Relaxed point defects in Mg6Se5S (C2/m)

Each is one defect in a periodic cell, named by the atoms that it adds and removes. Nearby atoms may have rearranged, and its site needn't be the most stable one. Unless it was free, the lattice is the bulk crystal's, which may come from another functional.

V in place of one Mg atom (Mg23S4Se20V, charge +3), loosely relaxed in r2SCAN:
48
Lattice="-5.5423 5.7593 6.2666 -5.5423 -5.7593 6.2666 7.7581 5.7593 6.2693" pbc="T T T"
Se -1.022 1.766 3.246
Mg -0.086 3.964 4.621
Mg -3.346 -1.869 4.725
V 0.322 0.016 4.673
Mg -3.353 1.864 4.729
Se 1.024 1.783 6.128
Se -2.106 -0.001 6.221
Se -2.208 3.839 6.273
Se 4.424 3.825 6.298
Se -5.542 5.755 6.277
Mg -1.014 5.756 7.723
Mg -4.45 -3.82 7.777
Mg -4.453 3.813 7.782
Mg -1.157 -1.862 7.893
Mg -4.559 0.001 7.89
Mg -1.165 1.858 7.902
Mg 5.496 5.752 7.869
Mg 2.321 4.008 7.957
Se 0.006 3.836 9.339
Se 0.01 7.681 9.335
Se -3.356 -1.93 9.407
S -6.711 -0.002 9.379
S 0.022 0 9.372
Se -3.356 1.926 9.41
Se 3.336 1.956 9.377
Se -6.569 3.975 9.504
S -3.462 5.755 9.506
S 3.354 5.758 9.471
Mg -2.136 0 10.938
Mg -5.628 1.804 10.892
Mg 1.086 1.873 10.941
Mg -2.151 3.792 10.937
Mg 1.146 5.758 10.935
Mg -2.144 7.72 10.926
Mg 1.085 9.642 10.94
Mg -8.846 -0.002 10.953
Se -4.526 3.983 12.392
Se -4.379 0 12.502
Se -7.755 1.91 12.542
Se -1.202 5.76 12.464
Se -1.113 1.932 12.569
Se 2.187 3.852 12.556
Se 2.186 7.664 12.553
Mg -0.03 3.953 14.055
Mg -0.026 7.576 14.063
Mg -3.216 1.749 14.222
Mg -3.33 5.751 14.214
Se -2.203 3.799 15.646

V in place of one Mg atom (Mg23S4Se20V, charge +1, atomic moments summing to 1.8 μB), relaxed in r2SCAN:
48
Lattice="-5.5423 5.7593 6.2666 -5.5423 -5.7593 6.2666 7.7581 5.7593 6.2693" pbc="T T T"
Se -1.069 1.849 3.182
Mg -3.359 -1.874 4.693
V 0.042 -0.001 4.68
Mg -3.36 1.871 4.693
Mg -0.025 3.907 4.673
Se -2.141 -0.001 6.215
Se 1.072 1.844 6.201
Se -5.543 -1.927 6.28
Se -5.543 1.924 6.279
Se -2.208 3.841 6.264
Se 4.43 3.823 6.275
Mg -4.394 -3.893 7.844
Mg -4.395 3.89 7.844
Mg -1.124 5.758 7.826
Mg 5.476 5.758 7.839
Mg -1.086 -1.871 7.859
Mg -4.529 -0.001 7.882
Mg -1.085 1.868 7.859
Mg 2.271 3.92 7.885
Se -3.325 -1.914 9.392
S -6.664 -0.002 9.396
S 0.012 -0.001 9.391
Se -3.326 1.912 9.392
Se 3.333 1.932 9.387
Se 0.01 3.834 9.382
Se -6.613 3.909 9.449
S -3.397 5.758 9.443
S 3.337 5.758 9.414
Se 0.01 7.682 9.382
Mg -8.822 -0.002 10.95
Mg -2.141 -0.001 10.929
Mg -5.569 1.85 10.94
Mg 1.082 1.865 10.943
Mg -2.241 3.888 10.927
Mg 1.165 5.758 10.947
Mg -2.242 7.628 10.927
Mg 1.081 9.652 10.944
Se -4.413 -0.001 12.528
Se 2.21 -0.001 12.533
Se -7.751 1.915 12.53
Se -1.112 1.934 12.539
Se -4.471 3.913 12.469
Se -1.115 5.758 12.516
Mg 0.012 3.906 14.096
Mg -3.367 5.758 14.135
Mg 0.013 7.611 14.097
Mg -3.27 1.837 14.152
Se -2.209 3.825 15.656

V in place of one Mg atom (Mg23S4Se20V, charge -1, atomic moments summing to 3 μB), relaxed in r2SCAN:
48
Lattice="-5.5423 5.7593 6.2666 -5.5423 -5.7593 6.2666 7.7581 5.7593 6.2693" pbc="T T T"
Se -1.094 1.922 3.13
Mg -3.337 -1.864 4.674
V 0.05 -0.003 4.668
Mg -3.34 1.865 4.672
Mg -0.027 3.876 4.677
Se -2.172 0.003 6.243
Se -5.534 -1.921 6.258
Se 1.096 1.907 6.261
Se -2.214 3.842 6.267
Se 4.434 3.831 6.262
Mg -1.075 -1.869 7.846
Mg -1.077 1.868 7.849
Mg 2.247 3.884 7.849
Mg -4.406 -3.898 7.861
Mg -4.492 -0.001 7.855
Mg -4.404 3.895 7.858
Mg -1.164 5.758 7.857
Mg 5.489 5.761 7.863
Se -3.328 -1.918 9.39
S -6.64 0.001 9.396
S 0.014 -0.003 9.401
Se -3.324 1.913 9.392
Se 3.327 1.925 9.4
Se -6.633 3.846 9.397
Se 0.009 3.835 9.399
S -3.353 5.753 9.406
S 3.316 5.761 9.39
Se 0.001 7.678 9.402
Mg -8.806 -0.001 10.942
Mg -2.155 -0.002 10.937
Mg -5.568 1.881 10.945
Mg 1.083 1.867 10.943
Mg -2.261 3.896 10.946
Mg 1.169 5.758 10.941
Mg -2.264 7.616 10.945
Mg 1.079 9.649 10.943
Se -4.44 -0.003 12.53
Se 2.209 0.001 12.528
Se -7.755 1.917 12.537
Se -1.105 1.923 12.524
Se -4.44 3.836 12.53
Se -1.093 5.756 12.539
Se 2.216 7.681 12.531
Mg -3.297 1.876 14.115
Mg 0.032 3.881 14.123
Mg -3.382 5.755 14.111
Mg 0.032 7.634 14.123
Se -2.221 3.835 15.672

V in place of one Mg atom (Mg23S4Se20V, atomic moments summing to 2.6 μB), relaxed in r2SCAN:
48
Lattice="-5.5423 5.7593 6.2666 -5.5423 -5.7593 6.2666 7.7581 5.7593 6.2693" pbc="T T T"
Se -1.1 1.907 3.14
Mg -3.346 -1.868 4.676
V 0.052 -0.002 4.667
Mg -3.346 1.866 4.676
Mg -0.026 3.878 4.679
Se -2.174 -0.001 6.237
Se -5.537 -1.924 6.265
Se -5.537 1.921 6.265
Se 1.103 1.903 6.251
Se -2.214 3.839 6.269
Se 4.436 3.834 6.264
Mg -1.074 -1.87 7.845
Mg -1.074 1.867 7.845
Mg -4.407 -3.897 7.861
Mg -4.499 -0.001 7.859
Mg -4.406 3.895 7.861
Mg 2.249 3.886 7.852
Mg -1.156 5.758 7.85
Mg 5.491 5.758 7.859
Se -3.322 -1.919 9.39
S -6.651 -0.001 9.397
S 0.001 -0.001 9.399
Se -3.322 1.916 9.39
Se 3.327 1.922 9.398
Se 0.002 3.836 9.397
Se -6.643 3.851 9.406
S -3.35 5.758 9.414
S 3.322 5.758 9.395
Se 0.002 7.681 9.397
Mg -8.808 -0.001 10.943
Mg -2.154 -0.002 10.937
Mg -5.569 1.879 10.945
Mg 1.082 1.866 10.944
Mg -2.256 3.895 10.943
Mg 1.168 5.758 10.943
Mg -2.256 7.621 10.944
Mg 1.081 9.65 10.944
Se -11.08 -0.001 12.527
Se -4.429 -0.001 12.529
Se -7.757 1.918 12.535
Se -1.105 1.922 12.53
Se -4.439 3.852 12.518
Se -1.1 5.758 12.533
Mg -3.293 1.87 14.119
Mg 0.031 3.884 14.119
Mg -3.385 5.758 14.114
Mg 0.031 7.632 14.119
Se -2.216 3.836 15.665

V in place of one Mg atom (Mg23S4Se20V, charge +2, atomic moments summing to 1 μB), loosely relaxed in r2SCAN:
48
Lattice="-5.5423 5.7593 6.2666 -5.5423 -5.7593 6.2666 7.7581 5.7593 6.2693" pbc="T T T"
Se -0.002 -0.001 0.017
Se -1.056 1.824 3.204
V 0.243 -0.004 4.561
Mg -3.368 -1.872 4.716
Mg -3.369 1.87 4.716
Mg -0.037 3.915 4.668
Se -2.118 -0.001 6.198
Se 1.054 1.822 6.175
Se -2.213 3.842 6.274
Se 4.431 3.823 6.302
Mg -1.028 5.758 7.74
Mg -4.429 -3.825 7.784
Mg -4.429 3.822 7.785
Mg -1.112 -1.858 7.866
Mg -4.544 -0.001 7.895
Mg -1.112 1.854 7.868
Mg 2.295 3.968 7.93
Mg 5.481 5.757 7.864
Se -3.334 -1.921 9.389
S -6.69 -0.002 9.403
S 0.007 -0.001 9.408
Se -3.333 1.918 9.39
Se 3.327 1.94 9.385
Se -0.006 3.838 9.359
Se -0.006 7.679 9.359
Se -6.599 3.931 9.468
S -3.431 5.756 9.468
S 3.34 5.758 9.455
Mg -2.13 -0.002 10.935
Mg -5.58 1.844 10.935
Mg 1.079 1.868 10.945
Mg 1.142 5.759 10.934
Mg 1.078 9.648 10.946
Mg -8.831 -0.001 10.955
Mg -2.195 3.804 10.966
Mg -2.194 7.712 10.964
Se -4.49 3.931 12.445
Se -4.379 0 12.511
Se -7.757 1.912 12.541
Se -1.157 5.759 12.475
Se -1.111 1.934 12.57
Se 2.191 3.85 12.557
Se 2.192 7.666 12.556
Mg -0.015 3.945 14.089
Mg -3.383 5.758 14.145
Mg -0.014 7.575 14.09
Mg -3.247 1.791 14.197
Se -2.215 3.82 15.653

V in place of one Mg atom (Mg23S4Se20V, charge +3), relaxed in HSE06:
48
Lattice="-5.5423 5.7593 6.2666 -5.5423 -5.7593 6.2666 7.7581 5.7593 6.2693" pbc="T T T"
Se 0 -0.002 0.012
Se -1.013 1.739 3.266
Mg -0.093 3.959 4.615
Mg -3.338 -1.87 4.729
V 0.351 0.014 4.675
Mg -3.342 1.864 4.733
Se 1.005 1.772 6.119
Se -2.06 -0.003 6.193
Se -2.211 3.842 6.282
Se 4.424 3.823 6.302
Mg -0.992 5.757 7.71
Mg -4.462 -3.813 7.778
Mg -4.463 3.809 7.78
Mg -1.163 -1.857 7.897
Mg -4.549 -0.001 7.888
Mg -1.168 1.852 7.902
Mg 5.503 5.752 7.871
Mg 2.325 4.017 7.964
Se 0.001 3.83 9.338
Se 0.006 7.687 9.335
Se -3.358 -1.935 9.41
S -6.71 -0.002 9.377
S 0.022 0 9.373
Se -3.359 1.931 9.411
Se 3.334 1.961 9.375
Se -6.556 4.006 9.528
S -3.487 5.757 9.514
S 3.356 5.758 9.476
Mg -2.128 -0.001 10.928
Mg -5.636 1.807 10.887
Mg 1.085 1.867 10.94
Mg -2.159 3.789 10.94
Mg 1.138 5.758 10.93
Mg -2.151 7.726 10.929
Mg 1.084 9.649 10.94
Mg -8.846 -0.002 10.957
Se -4.549 3.99 12.384
Se -4.369 0 12.49
Se 2.185 3.855 12.549
Se -1.208 5.762 12.461
Se 2.185 7.66 12.546
Se -7.759 1.909 12.552
Se -1.113 1.933 12.572
Mg -0.031 3.955 14.054
Mg -0.025 7.575 14.063
Mg -3.214 1.741 14.229
Mg -3.34 5.751 14.211
Se -2.204 3.793 15.646

V in place of one Mg atom (Mg23S4Se20V, charge +2, atomic moments summing to 1 μB), loosely relaxed in HSE06:
48
Lattice="-5.5423 5.7593 6.2666 -5.5423 -5.7593 6.2666 7.7581 5.7593 6.2693" pbc="T T T"
Se 0 -0.001 0.019
Se -1.053 1.806 3.221
V 0.216 -0.003 4.579
Mg -3.365 -1.873 4.715
Mg -3.364 1.872 4.715
Mg -0.038 3.912 4.667
Se -2.079 -0.002 6.165
Se 1.041 1.795 6.163
Se -2.214 3.846 6.282
Se 4.432 3.821 6.3
Mg -1.023 5.758 7.744
Mg -4.433 -3.827 7.796
Mg -4.432 3.824 7.795
Mg -1.11 -1.854 7.865
Mg -4.539 -0.001 7.892
Mg -1.11 1.851 7.866
Mg 2.295 3.966 7.93
Mg 5.484 5.759 7.86
Se -3.333 -1.919 9.391
S -6.682 -0.002 9.399
S 0.012 -0.001 9.402
Se -3.334 1.916 9.391
Se 3.33 1.947 9.382
Se -0.01 3.834 9.36
S 3.342 5.759 9.45
Se -0.009 7.683 9.36
Se -6.595 3.95 9.488
S -3.475 5.756 9.498
Mg -2.123 -0.001 10.926
Mg -5.581 1.844 10.935
Mg 1.081 1.864 10.943
Mg 1.14 5.758 10.935
Mg 1.08 9.653 10.943
Mg -8.83 -0.001 10.952
Mg -2.204 3.806 10.964
Mg -2.204 7.71 10.963
Se -4.501 3.957 12.431
Se -4.375 -0.001 12.505
Se -7.759 1.91 12.549
Se -1.16 5.759 12.474
Se -1.109 1.936 12.565
Se 2.197 3.847 12.554
Se 2.198 7.669 12.553
Mg -0.012 3.945 14.087
Mg -0.011 7.573 14.088
Mg -3.247 1.793 14.195
Mg -3.377 5.757 14.151
Se -2.213 3.813 15.653

V in place of one Mg atom (Mg23S4Se20V, charge +1, atomic moments summing to 1.8 μB), relaxed in HSE06:
48
Lattice="-5.5423 5.7593 6.2666 -5.5423 -5.7593 6.2666 7.7581 5.7593 6.2693" pbc="T T T"
Se -1.071 1.848 3.186
Mg -3.362 -1.884 4.686
V 0.053 0 4.659
Mg -3.361 1.881 4.686
Mg -0.028 3.908 4.673
Se -2.1 -0.002 6.181
Se 1.066 1.838 6.194
Se -5.532 -1.924 6.284
Se -5.532 1.922 6.284
Se -2.214 3.837 6.272
Se 4.429 3.816 6.281
Se 7.748 5.757 6.268
Mg -4.401 -3.891 7.845
Mg -4.4 3.889 7.845
Mg -1.13 5.758 7.826
Mg 5.471 5.758 7.845
Mg -1.076 -1.874 7.865
Mg -4.531 -0.001 7.884
Mg -1.077 1.872 7.866
Mg 2.27 3.932 7.887
Se -3.321 -1.913 9.387
S -6.665 -0.001 9.402
S 0.013 -0.001 9.396
Se -3.322 1.91 9.386
Se 3.332 1.935 9.377
Se 0.005 3.84 9.381
S 3.338 5.758 9.429
Se 0.005 7.676 9.38
Se -6.613 3.911 9.454
S -3.416 5.758 9.463
Mg -8.824 -0.002 10.948
Mg -2.138 -0.001 10.938
Mg -5.571 1.85 10.941
Mg 1.08 1.871 10.944
Mg -2.24 3.88 10.931
Mg -2.24 7.635 10.93
Mg 1.079 9.645 10.943
Mg 1.166 5.758 10.951
Se -4.417 -0.001 12.524
Se -7.758 1.92 12.538
Se -1.112 1.94 12.546
Se -4.476 3.917 12.462
Se -1.12 5.758 12.504
Mg 0.016 3.914 14.096
Mg -3.371 5.757 14.128
Mg 0.017 7.602 14.095
Mg -3.272 1.826 14.154
Se -2.211 3.823 15.647

V in place of one Mg atom (Mg23S4Se20V, charge -1, atomic moments summing to 2.9 μB), relaxed in HSE06:
48
Lattice="-5.5423 5.7593 6.2666 -5.5423 -5.7593 6.2666 7.7581 5.7593 6.2693" pbc="T T T"
Se -1.085 1.901 3.143
Mg -3.35 -1.871 4.677
V 0.051 0 4.673
Mg -3.35 1.871 4.676
Mg -0.026 3.889 4.676
Se -2.161 0 6.234
Se 1.092 1.902 6.249
Se -5.54 -1.922 6.266
Se -5.543 1.922 6.267
Se -2.206 3.836 6.265
Se 4.441 3.82 6.271
Se 1.1 5.756 6.264
Mg 2.251 3.895 7.85
Mg -4.398 -3.896 7.852
Mg -1.078 -1.872 7.857
Mg -4.497 -0.001 7.854
Mg -1.078 1.869 7.858
Mg -4.397 3.893 7.851
Mg -1.17 5.758 7.857
Mg 5.477 5.758 7.858
Se -3.334 -1.916 9.39
S -6.642 0 9.398
S 0.017 -0.004 9.402
Se -3.33 1.911 9.392
Se 3.322 1.929 9.39
Se 0.012 3.84 9.393
Se -6.627 3.857 9.41
S -3.366 5.754 9.418
S 3.324 5.763 9.401
Se 0.01 7.673 9.395
Mg -8.808 -0.001 10.938
Mg -2.151 -0.002 10.947
Mg -5.568 1.867 10.943
Mg 1.082 1.873 10.941
Mg -2.252 3.889 10.939
Mg 1.173 5.758 10.943
Mg -2.253 7.624 10.939
Mg 1.079 9.643 10.942
Se 2.202 0.001 12.53
Se -7.748 1.923 12.534
Se -1.098 1.934 12.535
Se -4.449 3.854 12.514
Se -1.102 5.754 12.527
Mg -3.293 1.866 14.112
Mg 0.032 3.889 14.126
Mg -3.379 5.759 14.114
Mg 0.031 7.625 14.124
Se -2.226 3.83 15.659
